Relaxed crystal structures

MnCu3 (Pm-3m), relaxed in r2SCAN:
{"group": "Pm-3m", "cell": {"a": 3.673}, "sites": [["Mn", "1a", 0, 0, 0], ["Cu", "3c", 0, 0.5, 0.5]]}

MnPd3Cu4 (P4/mmm), relaxed in r2SCAN:
{"group": "P4/mmm", "cell": {"a": 3.847, "c": 7.156}, "sites": [["Mn", "1a", 0, 0, 0], ["Pd", "1c", 0.5, 0.5, 0], ["Pd", "1b", 0, 0, 0.5], ["Pd", "1d", 0.5, 0.5, 0.5], ["Cu", "4i", 0, 0.5, 0.2515]]}

Cu2MnTe3 (P21/m), relaxed in r2SCAN:
{"group": "P2_1/m", "cell": {"a": 7.695, "b": 3.802, "c": 10.444, "beta": 104.81}, "sites": [["Cu", "2e", 0.0407, 0.25, 0.429], ["Cu", "2e", 0.586, 0.25, 0.0804], ["Mn", "2e", 0.2238, 0.25, 0.7037], ["Te", "2e", 0.578, 0.25, 0.8299], ["Te", "2e", 0.7238, 0.25, 0.4851], ["Te", "2e", 0.9341, 0.25, 0.1726]]}

Cu2MnTe3 (Pmmn), relaxed in r2SCAN:
{"group": "Pmmn", "origin": 2, "cell": {"a": 12.062, "b": 3.941, "c": 6.451}, "sites": [["Mn", "2b", 0.25, 0.75, 0.5252], ["Cu", "4f", 0.4242, 0.25, 0.5064], ["Te", "2a", 0.25, 0.25, 0.2512], ["Te", "4f", 0.5786, 0.25, 0.2258]]}
